Relaxed point defects in SrLi2O2 (Pnma)

Each is one defect in a periodic cell, named by the atoms that it adds and removes. Nearby atoms may have rearranged, and its site needn't be the most stable one. Unless it was free, the lattice is the bulk crystal's, which may come from another functional.

F in place of one O atom (FLi32O31Sr16, charge +1), relaxed in r2SCAN:
80
Lattice="-7.8156 -6.6737 0 7.8156 -6.6737 0 0 -6.6737 8.4607" pbc="T T T"
O 2.639 -9.197 0.215
F -5.163 -5.843 0.249
O 2.646 -5.841 0.227
O 2.639 -2.484 0.214
Li 0.63 -12.515 0.437
Li 0.721 -9.175 0.378
Li 0.711 -5.841 0.392
Li 0.721 -2.506 0.379
Li 3.534 -7.521 0.822
Li 3.534 -4.16 0.821
Li 3.583 -10.735 0.874
Li -4.234 -7.615 0.872
O 0.092 -14.157 1.399
O 0.095 -10.87 1.4
O 0.049 -7.515 1.402
O 0.052 -4.167 1.402
Sr -2.025 -12.511 1.575
Sr -1.93 -9.197 1.554
Sr 5.888 -9.161 1.555
Sr -1.936 -5.838 1.59
Sr -5.909 -9.183 2.662
Sr 1.907 -9.163 2.664
Sr 1.937 -5.843 2.655
Sr 1.891 -12.514 2.754
O 3.926 -10.857 2.803
O -3.856 -10.848 2.818
O -3.887 -7.494 2.803
O 3.962 -7.505 2.819
Li -0.385 -14.174 3.408
Li -0.387 -10.855 3.407
Li -0.374 -7.508 3.412
Li -0.374 -4.172 3.411
Li -3.205 -9.174 3.805
Li 4.611 -9.179 3.805
Li -3.217 -5.839 3.827
Li -3.204 -12.513 3.851
O -1.278 -12.514 4.011
O -1.27 -9.177 3.99
O 6.545 -9.177 3.991
O -1.271 -5.84 4.018
O 1.257 -14.177 4.468
O -6.544 -10.838 4.451
O 1.256 -10.85 4.466
O 1.272 -7.515 4.452
Li 3.2 -14.201 4.627
Li -4.604 -10.837 4.602
Li 3.198 -10.825 4.626
Li 3.213 -7.516 4.602
Li 0.364 -15.838 5.048
Li 0.364 -9.189 5.048
Li 0.347 -12.514 5.091
Li 0.385 -5.84 5.053
O 3.851 -12.513 5.626
O -3.955 -9.18 5.623
O 3.861 -9.175 5.623
O -3.971 -12.514 5.67
Sr -1.922 -14.2 5.784
Sr -1.924 -10.828 5.783
Sr 5.874 -10.838 5.786
Sr -1.941 -7.515 5.786
Sr -5.841 -10.808 6.83
Sr 1.973 -7.549 6.829
Sr 1.977 -14.17 6.897
Sr 1.978 -10.86 6.896
O -0.05 -15.854 7.047
O -0.049 -9.177 7.047
O -0.064 -12.514 7.061
O 0.047 -5.841 7.076
Li -3.527 -15.853 7.626
Li -3.433 -12.514 7.587
Li 4.286 -12.514 7.63
Li -3.528 -9.174 7.626
Li -0.69 -7.506 8.05
Li -0.69 -17.524 8.052
Li -0.713 -14.17 8.059
Li -0.714 -10.86 8.061
O -2.623 -17.52 8.228
O -2.666 -14.159 8.247
O 5.193 -14.182 8.23
O -2.667 -10.868 8.246
